Relaxed structures: In0.5625Ga0.4375As0.5P0.5/GaAs on GaAs(001)

Each layer is strained to the substrate's lattice, and an alloy is one quasirandom cell.

A superlattice of the two layers (As36Ga34In14P12), relaxed in r2SCAN:
96
Lattice="7.9917 0 0 0 7.9917 0 0 0 34.7266" pbc="T T T"
Ga 4.021 0.017 0.696
In 7.966 0.025 0.717
Ga 4.053 3.973 0.718
In 7.924 3.966 0.7
As 2.081 3.989 2.123
As 2.104 0.009 2.174
P 5.896 3.898 2.198
As 5.882 0.097 2.263
Ga 5.936 2.076 3.708
In 5.964 5.924 3.704
In 2.039 2.024 3.79
In 2.017 5.973 3.763
P 7.855 2.019 5.092
P 4.123 2.115 5.233
P 7.969 5.977 5.221
As 4.012 5.874 5.394
In 7.894 0.038 6.673
In 4.073 0.089 6.726
In 7.956 3.956 6.726
Ga 4.044 3.892 6.789
P 2.097 3.862 8.127
As 1.984 0.112 8.22
P 5.904 3.97 8.244
P 5.988 0.007 8.337
Ga 5.998 2.011 9.611
Ga 2.003 2.065 9.645
In 2.072 5.915 9.614
Ga 5.94 5.966 9.574
P 7.983 2.051 10.877
As 7.881 5.95 10.992
As 4.019 2.017 11.09
As 4.13 5.973 11.216
In 7.958 0.088 12.443
Ga 4.046 0.043 12.55
Ga 4.093 3.948 12.613
In 7.901 3.91 12.56
As 2.068 0.024 13.939
As 2.078 3.979 13.961
As 5.938 0.137 14.077
P 5.914 3.864 14.117
In 1.977 6.002 15.547
In 6.007 5.967 15.512
In 2.022 1.998 15.607
Ga 5.957 2.036 15.617
P 7.892 2.009 17.01
P 4.086 2.004 17.076
As 4.004 5.998 17.137
P 7.977 5.994 17.086
Ga 7.959 0.021 18.357
Ga 4.021 0.062 18.439
Ga 4.013 3.939 18.444
Ga 7.97 3.984 18.368
As 1.976 0.033 19.781
As 6.011 0.012 19.838
As 1.978 3.97 19.795
As 6.01 3.991 19.836
Ga 1.98 1.998 21.232
Ga 6.008 2.002 21.246
Ga 1.992 5.999 21.177
Ga 5.998 5.996 21.229
As 3.991 1.999 22.629
As 0.012 5.996 22.622
As 3.983 5.997 22.613
As 0.002 1.998 22.655
Ga 0.004 4.004 24.041
Ga 3.992 4 24.034
Ga 0.004 7.986 24.044
Ga 3.992 7.991 24.036
As 5.995 4.001 25.445
As 5.995 7.99 25.447
As 1.996 0 25.452
As 1.996 3.999 25.45
Ga 1.993 2 26.858
Ga 5.999 1.999 26.858
Ga 1.993 5.994 26.859
Ga 5.999 5.995 26.86
As 3.994 5.995 28.249
As 0.003 1.999 28.287
As 3.993 1.999 28.255
As 0.002 5.995 28.282
Ga 0.003 4 29.703
Ga 3.994 4.001 29.653
Ga 0.006 7.989 29.704
Ga 3.989 7.988 29.653
As 2.027 4.007 31.097
As 5.967 4.001 31.081
As 2.028 7.981 31.105
As 5.965 7.987 31.074
Ga 2.044 2.003 32.497
Ga 5.95 1.994 32.475
Ga 2.044 5.989 32.542
Ga 5.956 5.998 32.494
As 7.983 1.992 33.785
As 7.972 5.997 33.839
As 4.009 2.001 33.976
As 4.03 5.987 34.017
